Relaxed structures: I4/mmm Tb2O2Te(103) on Fm-3m CaF2(110)

2 cells of Tb2O2Te(103) on 3 of CaF2(110), with [010] along [1-10]; the film is strained by −2.0% and −4.9% in the plane and +3.4% along its normal. The learned potential PET-MAD placed the film on the substrate, for up to three pairs of terminations. DFT then relaxed up to 6 Å on each side of the interface, with the rest of the substrate held and the rest of the film rigid, and the same atoms of each slab alone.

The interface (30 Ca, 60 F, 32 O, 32 Tb and 16 Te atoms), relaxed in r2SCAN+rVV10:
170
Lattice="3.8374 0 0 0 16.2806 0 0 0 56" pbc="T T F"
F 0.003 1.426 7.288
F 0.003 4 7.296
F 0.003 6.853 7.288
F 0.003 9.427 7.296
F 0.003 12.28 7.288
F 0.003 14.854 7.296
Ca 1.921 2.713 7.476
Ca 1.921 8.14 7.476
Ca 1.921 13.567 7.476
Ca 0.001 0 9.148
Ca 0.001 5.427 9.148
Ca 0.001 10.854 9.148
F 1.921 1.349 9.251
F 1.921 4.078 9.252
F 1.921 6.775 9.251
F 1.921 9.505 9.252
F 1.921 12.202 9.251
F 1.921 14.932 9.252
F 0.001 1.355 11.134
F 0.001 4.071 11.135
F 0.001 6.782 11.134
F 0.001 9.498 11.135
F 0.001 12.208 11.134
F 0.001 14.925 11.135
Ca 1.919 2.713 11.17
Ca 1.919 8.14 11.17
Ca 1.919 13.567 11.17
Ca 0 0 13.064
F 1.919 1.357 13.064
F 1.919 4.07 13.064
Ca 0 5.427 13.064
F 1.919 6.784 13.064
F 1.919 9.497 13.064
Ca 0 10.854 13.064
F 1.919 12.21 13.064
F 1.919 14.924 13.064
F 0 1.357 14.983
Ca 1.919 2.713 14.983
F 0 4.07 14.983
F 0 6.784 14.983
Ca 1.919 8.14 14.983
F 0 9.497 14.983
F 0 12.21 14.983
Ca 1.919 13.567 14.983
F 0 14.924 14.983
Ca 0 0 16.901
F 1.919 1.357 16.901
F 1.919 4.07 16.901
Ca 0 5.427 16.901
F 1.919 6.784 16.901
F 1.919 9.497 16.901
Ca 0 10.854 16.901
F 1.919 12.21 16.901
F 1.919 14.924 16.901
F 0 1.357 18.82
Ca 1.919 2.713 18.82
F 0 4.07 18.82
F 0 6.784 18.82
Ca 1.919 8.14 18.82
F 0 9.497 18.82
F 0 12.21 18.82
Ca 1.919 13.567 18.82
F 0 14.924 18.82
Ca 3.801 0.014 20.74
Ca 0.074 5.418 20.735
F 1.997 6.762 20.709
F 1.897 9.48 20.74
Ca 3.793 10.815 20.697
F 1.84 12.173 20.693
F 1.848 14.941 20.684
F 2.007 4.032 20.799
F 1.905 1.379 20.852
F 3.669 14.852 22.499
F 0.154 6.784 22.566
F 3.83 9.492 22.645
F 3.63 12.194 22.586
Ca 1.722 13.521 22.573
F 0.173 4.039 22.702
Ca 1.984 8.117 22.704
Ca 2.025 2.73 22.836
F 0.003 1.315 22.873
F 1.709 14.868 24.284
F 2.241 6.674 24.375
Ca 3.49 10.888 24.417
Ca 0.361 5.48 24.502
Ca 3.618 15.975 24.498
F 1.493 12.185 24.712
F 2.382 4.1 24.781
F 1.77 9.44 24.771
F 1.69 0.974 25.203
O 3.185 11.229 26.59
O 0.785 3.218 26.692
Tb 1.27 12.115 27.245
Tb 2.707 3.973 27.35
Te 3.166 14.726 27.424
Tb 0.966 1.148 27.464
Te 0.876 6.603 27.46
Tb 2.98 9.16 27.459
O 1.102 10.06 28.134
O 2.849 1.943 28.203
O 2.963 8.761 29.618
O 0.984 0.627 29.656
Te 2.894 12.191 30.317
Tb 2.9 1.443 30.416
Te 1.029 4.055 30.386
Tb 2.947 6.65 30.367
Tb 1.043 9.596 30.373
Tb 0.992 14.801 30.35
O 1.025 7.499 31.122
O 2.915 15.618 31.128
O 2.926 6.182 32.566
O 1.007 14.322 32.566
Te 1.009 1.472 33.316
Tb 2.925 4.114 33.301
Tb 1.008 6.978 33.326
Te 2.928 9.613 33.316
Tb 1.007 12.254 33.301
Tb 2.926 15.118 33.326
O 1.006 4.912 34.061
O 2.925 13.053 34.061
O 2.926 3.622 35.509
O 1.007 11.762 35.509
Tb 2.925 1.554 36.244
Tb 1.007 9.694 36.244
Tb 1.008 4.418 36.269
Te 2.928 7.053 36.26
Tb 2.926 12.558 36.269
Te 1.009 15.193 36.26
O 1.006 2.352 37.004
O 2.925 10.493 37.004
O 2.926 1.062 38.452
O 1.007 9.202 38.452
Tb 1.008 1.858 39.213
Te 2.928 4.493 39.203
Tb 1.007 7.135 39.187
Tb 2.926 9.998 39.213
Te 1.009 12.633 39.203
Tb 2.925 15.275 39.187
O 2.925 7.933 39.948
O 1.006 16.073 39.948
O 1.007 6.642 41.396
O 2.926 14.783 41.396
Te 2.928 1.933 42.146
Tb 1.007 4.575 42.131
Te 1.009 10.073 42.146
Tb 2.925 12.715 42.131
Tb 2.926 7.439 42.156
Tb 1.008 15.579 42.156
O 2.925 5.373 42.891
O 1.006 13.513 42.891
O 1.007 4.071 44.304
O 2.925 12.211 44.304
Tb 1.006 1.974 44.978
Tb 2.924 10.114 44.978
Tb 2.925 4.887 45.083
Te 1.007 7.491 45.081
Tb 1.007 13.028 45.083
Te 2.925 15.631 45.081
O 2.924 2.77 45.722
O 1.006 10.911 45.722
O 1.007 1.5 47.19
O 2.926 9.64 47.19
Tb 2.925 2.349 47.861
Tb 1.007 10.489 47.861
Te 1.008 4.934 48.026
Tb 2.924 7.622 48.014
Te 2.926 13.074 48.026
Tb 1.005 15.763 48.014
O 2.926 0.303 48.733
O 1.008 8.443 48.733

The strained slab of I4/mmm Tb2O2Te(103) alone (32 O, 32 Tb and 16 Te atoms), relaxed in r2SCAN+rVV10:
80
Lattice="3.8374 0 0 0 16.2806 0 0 0 35.84" pbc="T T F"
O 0.957 3.059 6.842
O 2.876 11.2 6.842
Tb 2.876 3.892 7.566
Te 0.957 6.577 7.576
Tb 0.958 12.032 7.567
Te 2.877 14.717 7.576
Tb 0.958 1.004 7.724
Tb 2.876 9.145 7.724
O 2.876 1.87 8.416
O 0.958 10.01 8.416
O 0.958 0.593 9.879
O 2.876 8.734 9.879
Te 0.958 4.012 10.537
Tb 2.876 6.611 10.54
Te 2.876 12.153 10.537
Tb 0.957 14.752 10.54
Tb 2.876 1.405 10.638
Tb 0.957 9.545 10.638
O 0.958 7.438 11.327
O 2.876 15.579 11.327
O 2.876 6.139 12.759
O 0.957 14.279 12.759
Te 0.959 1.429 13.509
Tb 2.875 4.071 13.494
Tb 0.958 6.935 13.519
Te 2.878 9.569 13.509
Tb 0.957 12.211 13.494
Tb 2.877 15.075 13.519
O 0.956 4.869 14.254
O 2.875 13.009 14.254
O 2.876 3.579 15.702
O 0.957 11.719 15.702
Tb 2.875 1.511 16.437
Tb 0.957 9.651 16.437
Tb 0.958 4.375 16.462
Te 2.878 7.009 16.453
Tb 2.877 12.515 16.462
Te 0.959 15.15 16.453
O 0.956 2.309 17.197
O 2.875 10.45 17.197
O 2.876 1.019 18.645
O 0.957 9.159 18.645
Tb 0.958 1.815 19.406
Te 2.878 4.449 19.396
Tb 0.957 7.091 19.38
Tb 2.877 9.955 19.406
Te 0.959 12.59 19.396
Tb 2.875 15.232 19.38
O 2.875 7.89 20.141
O 0.956 16.03 20.141
O 0.957 6.599 21.589
O 2.876 14.739 21.589
Te 2.878 1.89 22.339
Tb 0.957 4.532 22.324
Tb 2.877 7.396 22.349
Te 0.959 10.03 22.339
Tb 2.875 12.672 22.324
Tb 0.958 15.536 22.349
O 2.875 5.33 23.084
O 0.956 13.47 23.084
O 0.957 4.028 24.497
O 2.875 12.168 24.497
Tb 0.956 1.931 25.171
Tb 2.875 10.071 25.171
Tb 2.875 4.844 25.276
Te 0.957 7.448 25.274
Tb 0.957 12.985 25.276
Te 2.875 15.588 25.274
O 2.875 2.727 25.915
O 0.956 10.867 25.915
O 0.957 1.457 27.383
O 2.876 9.597 27.383
Tb 2.876 2.306 28.054
Tb 0.957 10.446 28.054
Te 0.958 4.891 28.219
Tb 2.874 7.579 28.207
Te 2.876 13.031 28.219
Tb 0.956 15.72 28.207
O 2.876 0.259 28.926
O 0.958 8.4 28.926
